Relaxed crystal structures

CdGaSbTe (I212121), relaxed in r2SCAN:
{"group": "I2_12_12_1", "cell": {"a": 6.429, "b": 6.459, "c": 12.333}, "sites": [["Cd", "4c", 0, 0.25, 0.1311], ["Ga", "4c", 0, 0.25, 0.6339], ["Sb", "4a", 0.2684, 0, 0.25], ["Te", "4b", 0.25, 0.5291, 0]]}
